Relaxed structures: Pnma Ru4Si3(001) on Im-3m Mo(110)

3 cells of Ru4Si3(001) on 9 of Mo(110), with [100] along [1-13]; the film is strained by +2.7% and −1.2% in the plane and −0.6% along its normal. The learned potential PET-MAD placed the film on the substrate, for up to three pairs of terminations. DFT then relaxed up to 6 Å on each side of the interface, with the rest of the substrate held and the rest of the film rigid, and the same atoms of each slab alone.

The interface (54 Mo, 48 Ru and 36 Si atoms), relaxed in r2SCAN+rVV10:
138
Lattice="0.909 5.142 0 -11.8168 2.571 0 0 0 43.2" pbc="T T F"
Mo -4.546 1.288 7.335
Mo -1.819 1.288 7.335
Mo -10.909 3.859 7.335
Mo -8.182 3.859 7.335
Mo -5.455 3.859 7.335
Mo -2.728 3.859 7.335
Mo -0.001 3.859 7.335
Mo -9.091 6.43 7.335
Mo -6.364 6.43 7.335
Mo 0 0 9.456
Mo -9.09 2.571 9.456
Mo -6.363 2.571 9.456
Mo -3.636 2.571 9.456
Mo -0.909 2.571 9.456
Mo -9.999 5.142 9.456
Mo -7.272 5.142 9.456
Mo -4.545 5.142 9.456
Mo -1.818 5.142 9.456
Mo -4.545 1.286 11.682
Mo -1.818 1.286 11.682
Mo -10.908 3.856 11.682
Mo -8.181 3.856 11.682
Mo -5.454 3.857 11.682
Mo -2.727 3.857 11.682
Mo 0 3.856 11.682
Mo -9.09 6.427 11.682
Mo -6.363 6.428 11.682
Mo -0.003 0.001 13.911
Mo -9.082 2.581 13.892
Mo -6.358 2.571 13.9
Mo -3.636 2.567 13.92
Mo -0.914 2.565 13.893
Mo -7.267 5.149 13.914
Mo -4.542 5.14 13.911
Mo -1.824 5.137 13.902
Mo -10.001 5.154 13.892
Mo -4.537 1.279 16.148
Mo -1.84 1.253 16.131
Mo -2.726 3.805 16.126
Mo -10.912 3.863 16.089
Mo -8.175 3.916 16.1
Mo -5.443 3.863 16.123
Mo -0.001 3.87 16.109
Mo -6.362 6.432 16.128
Mo -9.067 6.469 16.117
Mo -6.347 2.627 18.206
Mo -9.049 2.722 18.248
Mo -10.013 5.255 18.244
Mo -0.857 2.468 18.261
Mo -1.885 5.012 18.281
Mo -4.514 5.081 18.285
Mo 0.892 5.132 18.428
Mo -3.64 2.515 18.58
Mo -7.264 5.229 18.56
Si -5.644 3.891 20.303
Ru -1.799 0.757 20.388
Ru -6.111 1.369 20.374
Si -1.69 3.327 20.395
Si -9.232 4.397 20.355
Ru -8.917 7 20.382
Ru 0.546 3.154 20.941
Ru -3.483 4.454 21.104
Ru -7.292 5.138 21.469
Si -3.943 1.594 21.623
Si -11.681 2.919 21.721
Si -7.831 2.387 21.75
Ru -1.821 2.351 22.539
Ru -5.606 3.092 22.52
Ru -9.615 3.839 22.522
Ru -1.237 4.857 22.898
Ru -5.142 5.657 23.035
Ru -9.242 6.436 23.015
Si 0.41 3.127 23.561
Si -3.423 4.04 23.648
Si -7.361 4.923 23.875
Ru 0.042 0.841 24.161
Ru -3.822 1.682 24.204
Ru -7.825 2.49 24.195
Si -9.961 2.191 25.232
Ru -1.552 3.076 25.187
Ru -5.512 3.879 25.19
Ru -9.434 4.712 25.202
Si -1.128 5.561 25.224
Si -5.96 1.332 25.255
Si 0.272 1.796 26.415
Si -3.667 2.653 26.415
Si -7.606 3.51 26.415
Ru 0.697 4.248 26.475
Ru -3.242 5.105 26.475
Ru -7.181 5.962 26.475
Ru -1.863 1.317 27.494
Ru -5.802 2.174 27.494
Ru -9.741 3.031 27.494
Si -1.438 3.768 27.554
Si -5.377 4.625 27.554
Si -9.316 5.482 27.554
Si 0.869 5.106 28.748
Si -3.07 5.963 28.748
Si -7.009 6.819 28.748
Ru 0.391 2.525 28.802
Ru -3.548 3.382 28.802
Ru -7.486 4.239 28.802
Ru -1.251 4.743 29.779
Ru -5.19 5.6 29.779
Ru -9.129 6.457 29.779
Si -1.665 2.357 30.204
Si -5.604 3.215 30.204
Si -9.543 4.072 30.204
Ru 0.097 0.79 30.996
Ru -3.842 1.647 30.996
Ru -7.781 2.504 30.996
Ru 0.556 3.365 31.465
Ru -3.383 4.222 31.465
Ru -7.322 5.079 31.465
Si -1.224 4.877 32.367
Si -5.163 5.734 32.367
Si -9.102 6.591 32.367
Ru -1.698 2.174 32.655
Ru -5.637 3.031 32.655
Ru -9.576 3.888 32.655
Ru 0.861 5.141 33.591
Ru -3.078 5.998 33.591
Ru -7.017 6.855 33.591
Si 0.414 2.522 33.705
Si -3.525 3.379 33.705
Si -7.464 4.236 33.705
Ru -1.396 3.948 34.856
Ru -5.335 4.805 34.856
Ru -9.274 5.662 34.856
Si -1.889 1.242 34.952
Si -5.828 2.099 34.952
Si -9.767 2.955 34.952
Ru 0.243 1.665 35.897
Ru -3.696 2.522 35.897
Ru -7.635 3.38 35.897
Si 0.753 4.341 35.922
Si -3.186 5.198 35.922
Si -7.125 6.055 35.922

The strained slab of Pnma Ru4Si3(001) alone (48 Ru and 36 Si atoms), relaxed in r2SCAN+rVV10:
84
Lattice="0.909 5.142 0 -11.8168 2.571 0 0 0 28.8" pbc="T T F"
Si -1.611 3.041 6.585
Si -5.55 3.898 6.585
Si -9.489 4.755 6.585
Ru -1.992 0.516 6.693
Ru -5.931 1.373 6.693
Ru -9.87 2.23 6.693
Ru 0.524 3.349 7.491
Ru -3.415 4.206 7.491
Ru -7.354 5.063 7.491
Si 0.045 0.551 7.949
Si -3.893 1.408 7.949
Si -7.832 2.265 7.949
Ru -1.721 2.188 8.807
Ru -5.66 3.046 8.807
Ru -9.599 3.902 8.807
Ru -1.29 4.769 9.248
Ru -5.228 5.626 9.248
Ru -9.168 6.483 9.248
Si 0.468 3.128 9.915
Si -3.471 3.985 9.915
Si -7.41 4.843 9.915
Ru 0.069 0.787 10.434
Ru -3.87 1.644 10.434
Ru -7.809 2.501 10.434
Ru -1.564 3.021 11.456
Ru -5.503 3.878 11.456
Ru -9.442 4.735 11.456
Si -1.136 5.58 11.504
Si -5.075 6.437 11.504
Si -9.014 7.294 11.504
Si 0.269 1.793 12.676
Si -3.67 2.65 12.676
Si -7.609 3.507 12.676
Ru 0.693 4.245 12.736
Ru -3.246 5.102 12.736
Ru -7.185 5.959 12.736
Ru -1.866 1.314 13.755
Ru -5.805 2.171 13.755
Ru -9.744 3.028 13.755
Si -1.441 3.765 13.815
Si -5.38 4.622 13.815
Si -9.319 5.479 13.815
Si 0.866 5.103 15.009
Si -3.073 5.96 15.009
Si -7.012 6.816 15.009
Ru 0.388 2.522 15.063
Ru -3.551 3.379 15.063
Ru -7.49 4.236 15.063
Ru -1.254 4.74 16.04
Ru -5.193 5.597 16.04
Ru -9.132 6.454 16.04
Si -1.669 2.354 16.465
Si -5.608 3.211 16.465
Si -9.547 4.069 16.465
Ru 0.093 0.787 17.257
Ru -3.846 1.644 17.257
Ru -7.785 2.501 17.257
Ru 0.552 3.362 17.726
Ru -3.386 4.219 17.726
Ru -7.325 5.076 17.726
Si -1.227 4.874 18.628
Si -5.166 5.731 18.628
Si -9.105 6.588 18.628
Ru -1.701 2.171 18.916
Ru -5.64 3.028 18.916
Ru -9.579 3.885 18.916
Ru 0.858 5.138 19.852
Ru -3.081 5.995 19.852
Ru -7.02 6.852 19.852
Si 0.411 2.519 19.966
Si -3.528 3.376 19.966
Si -7.467 4.233 19.966
Ru -1.4 3.945 21.117
Ru -5.339 4.802 21.117
Ru -9.278 5.659 21.117
Si -1.892 1.238 21.212
Si -5.831 2.095 21.212
Si -9.77 2.953 21.212
Ru 0.239 1.663 22.158
Ru -3.699 2.519 22.158
Ru -7.638 3.377 22.158
Si 0.75 4.338 22.183
Si -3.189 5.195 22.183
Si -7.128 6.052 22.183

The interface (54 Mo, 48 Ru and 36 Si atoms), relaxed in r2SCAN+rVV10:
138
Lattice="0.909 5.142 0 -11.8168 2.571 0 0 0 43.2" pbc="T T F"
Mo -4.546 1.288 7.297
Mo -1.819 1.288 7.297
Mo -10.909 3.859 7.297
Mo -8.182 3.859 7.297
Mo -5.455 3.859 7.297
Mo -2.728 3.859 7.297
Mo -0.001 3.859 7.297
Mo -9.091 6.43 7.297
Mo -6.364 6.43 7.297
Mo 0 0 9.418
Mo -9.09 2.571 9.418
Mo -6.363 2.571 9.418
Mo -3.636 2.571 9.418
Mo -0.909 2.571 9.418
Mo -9.999 5.142 9.418
Mo -7.272 5.142 9.418
Mo -4.545 5.142 9.418
Mo -1.818 5.142 9.418
Mo -4.545 1.286 11.643
Mo -1.818 1.286 11.643
Mo -10.908 3.856 11.643
Mo -8.181 3.856 11.643
Mo -5.454 3.857 11.643
Mo -2.727 3.857 11.643
Mo 0 3.856 11.643
Mo -9.09 6.427 11.643
Mo -6.363 6.428 11.643
Mo -11.812 2.571 13.861
Mo -9.089 2.562 13.882
Mo -6.37 2.56 13.859
Mo -3.639 2.584 13.853
Mo -0.904 2.581 13.87
Mo -9.994 5.139 13.872
Mo -7.278 5.134 13.866
Mo -4.55 5.143 13.876
Mo -1.811 5.153 13.85
Mo -1.816 1.355 16.049
Mo -4.557 1.294 16.056
Mo -8.178 3.788 16.085
Mo -10.898 3.859 16.085
Mo -5.455 3.861 16.073
Mo -2.701 3.901 16.083
Mo 0.003 3.857 16.083
Mo -9.085 6.412 16.117
Mo -6.394 6.386 16.111
Mo -0.01 0.062 18.144
Mo -3.636 2.702 18.218
Mo -7.355 4.95 18.227
Mo -1.753 5.315 18.183
Mo -6.29 2.453 18.256
Mo -9.981 5.053 18.256
Mo -4.55 5.138 18.373
Mo -0.884 2.67 18.526
Mo -9.123 2.47 18.592
Si -11.103 3.874 20.297
Ru -10.608 6.554 20.346
Si -2.893 1.907 20.353
Si -7.166 3.212 20.393
Ru -2.511 4.545 20.366
Ru -6.505 5.794 20.355
Ru -4.874 3.319 21.017
Ru -8.952 4.406 21.169
Si -4.326 6.028 21.198
Si -8.419 7.034 21.305
Si -0.484 5.256 21.442
Ru -0.923 2.548 21.522
Ru -3.299 1.322 22.606
Ru -7.197 2.316 22.637
Si -2.881 3.842 22.641
Si -6.786 4.745 22.566
Ru -11.047 3.048 22.651
Si -10.675 5.693 22.676
Ru -4.681 5.123 23.516
Ru -8.543 5.983 23.582
Ru -0.712 4.337 23.668
Si -1.179 1.588 23.961
Si -5.161 2.33 24.05
Si -9.04 3.222 24.059
Ru -2.974 3.072 24.832
Ru -10.83 4.805 24.847
Ru -6.872 3.963 24.856
Ru -2.504 5.665 25.308
Ru -6.443 6.521 25.308
Ru -10.382 7.378 25.308
Si -0.743 4.097 26.101
Si -4.682 4.954 26.101
Si -8.621 5.811 26.101
Ru -1.159 1.712 26.526
Ru -5.098 2.569 26.526
Ru -9.037 3.426 26.526
Ru -2.802 3.929 27.503
Ru -6.741 4.787 27.503
Ru -10.68 5.644 27.503
Si -3.28 1.348 27.556
Si -7.219 2.205 27.556
Si -11.158 3.062 27.556
Si -0.973 2.685 28.751
Si -4.912 3.542 28.751
Si -8.85 4.399 28.751
Ru -0.548 5.137 28.811
Ru -4.487 5.994 28.811
Ru -8.426 6.851 28.811
Ru -3.108 2.206 29.831
Ru -7.047 3.063 29.831
Ru -10.986 3.92 29.831
Si -2.683 4.657 29.89
Si -6.622 5.514 29.89
Si -10.56 6.371 29.89
Si -1.285 0.853 31.084
Si -5.224 1.71 31.084
Si -9.163 2.567 31.084
Ru -0.853 3.414 31.138
Ru -4.792 4.271 31.138
Ru -8.731 5.128 31.138
Ru -2.492 5.637 32.123
Ru -6.431 6.494 32.123
Ru -10.37 7.351 32.123
Si -2.894 3.275 32.621
Si -6.833 4.132 32.621
Si -10.772 4.989 32.621
Ru -1.144 1.656 33.323
Ru -5.083 2.513 33.323
Ru -9.021 3.37 33.323
Ru -0.695 4.225 33.737
Ru -4.634 5.082 33.737
Ru -8.572 5.939 33.737
Si -2.464 5.862 34.614
Si -6.404 6.719 34.614
Si -10.342 7.576 34.614
Ru -2.95 3.087 35.067
Ru -6.889 3.944 35.067
Ru -10.828 4.801 35.067
Ru -1.348 0.739 35.875
Ru -5.287 1.596 35.875
Ru -9.226 2.453 35.875
Si -0.816 3.407 35.966
Si -4.755 4.264 35.966
Si -8.694 5.121 35.966

The strained slab of Pnma Ru4Si3(001) alone (48 Ru and 36 Si atoms), relaxed in r2SCAN+rVV10:
84
Lattice="0.909 5.142 0 -11.8168 2.571 0 0 0 28.8" pbc="T T F"
Si -3.147 2.167 6.597
Si -7.086 3.024 6.597
Si -11.025 3.881 6.597
Ru -2.642 4.772 6.617
Ru -6.581 5.628 6.617
Ru -10.52 6.486 6.617
Ru -1 2.538 7.625
Ru -4.939 3.395 7.625
Ru -8.878 4.252 7.625
Si -0.516 5.2 7.57
Si -4.455 6.057 7.57
Si -8.394 6.914 7.57
Si -2.82 3.96 8.84
Si -6.759 4.817 8.84
Si -10.698 5.674 8.84
Ru -3.261 1.326 8.892
Ru -7.2 2.183 8.891
Ru -11.14 3.04 8.892
Ru -0.708 4.292 9.872
Ru -4.647 5.149 9.872
Ru -8.586 6.006 9.872
Si -1.177 1.597 10.14
Si -5.117 2.454 10.14
Si -9.055 3.311 10.14
Ru -2.961 3.085 11.065
Ru -6.9 3.942 11.065
Ru -10.839 4.799 11.065
Ru -2.498 5.661 11.533
Ru -6.437 6.518 11.533
Ru -10.376 7.375 11.533
Si -0.738 4.094 12.326
Si -4.677 4.951 12.326
Si -8.616 5.808 12.326
Ru -1.154 1.708 12.751
Ru -5.093 2.565 12.751
Ru -9.032 3.422 12.751
Ru -2.796 3.926 13.729
Ru -6.735 4.783 13.729
Ru -10.674 5.64 13.729
Si -3.274 1.344 13.781
Si -7.213 2.201 13.781
Si -11.152 3.058 13.781
Si -0.967 2.682 14.976
Si -4.906 3.539 14.976
Si -8.845 4.396 14.976
Ru -0.543 5.134 15.036
Ru -4.481 5.991 15.036
Ru -8.42 6.848 15.036
Ru -3.102 2.203 16.056
Ru -7.041 3.06 16.056
Ru -10.98 3.917 16.056
Si -2.677 4.654 16.115
Si -6.616 5.511 16.115
Si -10.555 6.368 16.115
Si -1.279 0.849 17.309
Si -5.218 1.706 17.309
Si -9.157 2.563 17.309
Ru -0.848 3.411 17.363
Ru -4.787 4.268 17.363
Ru -8.726 5.125 17.363
Ru -2.486 5.634 18.349
Ru -6.425 6.491 18.349
Ru -10.364 7.348 18.349
Si -2.888 3.271 18.847
Si -6.827 4.128 18.847
Si -10.766 4.985 18.847
Ru -1.138 1.653 19.548
Ru -5.077 2.51 19.548
Ru -9.016 3.367 19.548
Ru -0.689 4.222 19.962
Ru -4.628 5.079 19.962
Ru -8.567 5.936 19.962
Si -2.459 5.858 20.839
Si -6.398 6.715 20.839
Si -10.337 7.572 20.839
Ru -2.944 3.083 21.292
Ru -6.883 3.94 21.292
Ru -10.822 4.798 21.292
Ru -1.342 0.735 22.1
Ru -5.281 1.592 22.1
Ru -9.22 2.449 22.1
Si -0.81 3.404 22.191
Si -4.749 4.261 22.191
Si -8.688 5.118 22.191

The interface (54 Mo, 48 Ru and 36 Si atoms), relaxed in r2SCAN+rVV10:
138
Lattice="0.909 5.142 0 -11.8168 2.571 0 0 0 43.2" pbc="T T F"
Mo -4.546 1.288 7.418
Mo -1.819 1.288 7.418
Mo -10.909 3.859 7.418
Mo -8.182 3.859 7.418
Mo -5.455 3.859 7.418
Mo -2.728 3.859 7.418
Mo -0.001 3.859 7.418
Mo -9.091 6.43 7.418
Mo -6.364 6.43 7.418
Mo 0 0 9.539
Mo -9.09 2.571 9.539
Mo -6.363 2.571 9.539
Mo -3.636 2.571 9.539
Mo -0.909 2.571 9.539
Mo -9.999 5.142 9.539
Mo -7.272 5.142 9.539
Mo -4.545 5.142 9.539
Mo -1.818 5.142 9.539
Mo -4.545 1.286 11.764
Mo -1.818 1.286 11.764
Mo -10.908 3.856 11.764
Mo -8.181 3.856 11.764
Mo -5.454 3.857 11.764
Mo -2.727 3.857 11.764
Mo 0 3.856 11.764
Mo -9.09 6.427 11.764
Mo -6.363 6.428 11.764
Mo -9.099 2.558 13.98
Mo -6.366 2.583 13.972
Mo -3.63 2.581 13.993
Mo -0.907 2.567 13.992
Mo -10.007 5.132 13.986
Mo -7.278 5.142 13.998
Mo -1.813 5.142 13.984
Mo 0.907 5.131 14.001
Mo -4.538 5.152 13.973
Mo -1.809 1.287 16.208
Mo -4.547 1.35 16.173
Mo -10.907 3.79 16.201
Mo 0.003 3.843 16.241
Mo -8.18 3.855 16.192
Mo -5.43 3.893 16.206
Mo -2.724 3.857 16.21
Mo -9.122 6.388 16.231
Mo -6.375 6.429 16.176
Mo -6.37 2.693 18.338
Mo -10.078 4.947 18.331
Mo -1.834 5.205 18.273
Mo -4.488 5.311 18.313
Mo -9.039 2.441 18.376
Mo -0.884 2.474 18.371
Mo -7.272 5.137 18.472
Mo -3.599 2.667 18.63
Mo 0.883 5.031 18.727
Si -1.984 1.281 20.424
Si -5.615 1.916 20.474
Si -9.877 3.23 20.515
Ru -1.489 3.96 20.472
Ru -5.266 4.517 20.484
Ru -9.225 5.759 20.496
Ru -7.619 3.329 21.331
Si -7.057 5.99 21.348
Ru 0.157 1.821 21.413
Si 0.673 4.391 21.456
Ru -3.622 2.563 21.641
Si -3.224 5.171 21.587
Ru -9.963 2.315 22.729
Si -9.472 4.777 22.697
Ru -5.078 6.426 22.686
Ru -1.975 0.454 22.76
Si -1.554 3.165 22.794
Si -5.552 3.888 22.765
Si -7.819 2.661 23.82
Ru -7.372 5.202 23.762
Si 0.099 1.001 23.883
Si -3.866 1.784 23.912
Ru 0.581 3.453 23.853
Ru -3.417 4.354 23.91
Ru -5.712 3.003 24.93
Ru -1.743 2.189 24.96
Ru -9.601 3.915 24.973
Si -1.33 4.58 25.281
Si -5.299 5.388 25.313
Si -9.202 6.3 25.287
Ru -0.07 0.091 26.109
Ru -4.009 0.948 26.109
Ru -7.948 1.805 26.109
Ru 0.385 2.662 26.593
Ru -3.554 3.519 26.593
Ru -7.493 4.377 26.593
Si -1.793 1.952 27.386
Si -5.732 2.809 27.386
Si -9.671 3.666 27.386
Ru -1.3 4.709 27.811
Ru -5.239 5.566 27.811
Ru -9.178 6.423 27.811
Ru 0.087 0.927 28.788
Ru -3.852 1.784 28.788
Ru -7.79 2.641 28.788
Si 0.518 3.488 28.841
Si -3.421 4.345 28.841
Si -7.359 5.202 28.841
Si -2.022 0.54 30.036
Si -5.961 1.397 30.036
Si -9.9 2.254 30.036
Ru -1.598 2.992 30.096
Ru -5.537 3.849 30.096
Ru -9.476 4.706 30.096
Ru 0.69 4.346 31.116
Ru -3.249 5.203 31.116
Ru -7.187 6.06 31.116
Si 0.207 1.655 31.175
Si -3.732 2.512 31.175
Si -7.671 3.369 31.175
Si -1.43 3.829 32.361
Si -5.369 4.686 32.361
Si -9.308 5.543 32.361
Ru -1.9 1.243 32.462
Ru -5.839 2.1 32.462
Ru -9.778 2.957 32.462
Ru 0.389 2.601 33.37
Ru -3.55 3.458 33.37
Ru -7.489 4.315 33.37
Si -0.068 0.015 33.585
Si -4.007 0.872 33.585
Si -7.945 1.729 33.585
Ru -1.305 4.532 34.655
Ru -5.244 5.389 34.655
Ru -9.183 6.246 34.655
Ru -1.75 2.035 35.084
Ru -5.689 2.892 35.084
Ru -9.628 3.749 35.084
Ru 0.027 0.519 35.844
Ru -3.912 1.376 35.844
Ru -7.85 2.233 35.844
Si 0.47 3.198 35.775
Si -3.469 4.055 35.775
Si -7.408 4.912 35.775

The strained slab of Pnma Ru4Si3(001) alone (48 Ru and 36 Si atoms), relaxed in r2SCAN+rVV10:
84
Lattice="0.909 5.142 0 -11.8168 2.571 0 0 0 28.8" pbc="T T F"
Si -1.907 1.282 6.721
Si -5.846 2.139 6.721
Si -9.785 2.996 6.722
Ru -1.408 3.891 6.745
Ru -5.347 4.747 6.745
Ru -9.286 5.604 6.745
Si 0.709 4.286 7.716
Si -3.23 5.143 7.716
Si -7.169 6 7.716
Ru 0.24 1.683 7.783
Ru -3.698 2.539 7.783
Ru -7.637 3.396 7.783
Ru -2.036 0.46 9.002
Ru -5.975 1.317 9.002
Ru -9.914 2.174 9.001
Si -1.568 3.124 8.954
Si -5.507 3.981 8.954
Si -9.446 4.838 8.954
Si 0.086 0.938 10.088
Si -3.853 1.794 10.088
Si -7.792 2.651 10.087
Ru 0.539 3.468 10.122
Ru -3.4 4.325 10.122
Ru -7.339 5.182 10.122
Ru -1.739 2.188 11.185
Ru -5.678 3.045 11.185
Ru -9.617 3.902 11.185
Si -1.323 4.587 11.49
Si -5.262 5.444 11.49
Si -9.201 6.301 11.49
Ru -0.061 0.087 12.333
Ru -4 0.944 12.333
Ru -7.939 1.801 12.333
Ru 0.395 2.658 12.817
Ru -3.544 3.515 12.817
Ru -7.483 4.372 12.817
Si -1.783 1.948 13.609
Si -5.722 2.805 13.609
Si -9.661 3.662 13.609
Ru -1.29 4.704 14.035
Ru -5.229 5.561 14.035
Ru -9.168 6.418 14.035
Ru 0.097 0.923 15.012
Ru -3.842 1.78 15.012
Ru -7.781 2.637 15.012
Si 0.528 3.483 15.065
Si -3.411 4.34 15.065
Si -7.35 5.197 15.065
Si -2.013 0.536 16.259
Si -5.951 1.393 16.259
Si -9.89 2.25 16.259
Ru -1.588 2.988 16.32
Ru -5.527 3.845 16.32
Ru -9.466 4.702 16.32
Ru 0.7 4.342 17.339
Ru -3.239 5.199 17.339
Ru -7.178 6.056 17.339
Si 0.216 1.651 17.398
Si -3.723 2.508 17.398
Si -7.661 3.365 17.398
Si -1.42 3.825 18.585
Si -5.359 4.682 18.585
Si -9.298 5.539 18.585
Ru -1.89 1.239 18.686
Ru -5.829 2.096 18.686
Ru -9.768 2.953 18.686
Ru 0.399 2.597 19.594
Ru -3.54 3.454 19.594
Ru -7.479 4.311 19.594
Si 0.851 5.153 19.809
Si -3.088 6.01 19.809
Si -7.027 6.867 19.809
Ru -1.295 4.527 20.879
Ru -5.234 5.384 20.879
Ru -9.173 6.241 20.879
Ru -1.74 2.03 21.308
Ru -5.679 2.887 21.308
Ru -9.618 3.744 21.308
Si 0.48 3.193 21.998
Si -3.459 4.05 21.998
Si -7.398 4.907 21.998
Ru 0.037 0.514 22.068
Ru -3.902 1.371 22.068
Ru -7.841 2.228 22.068
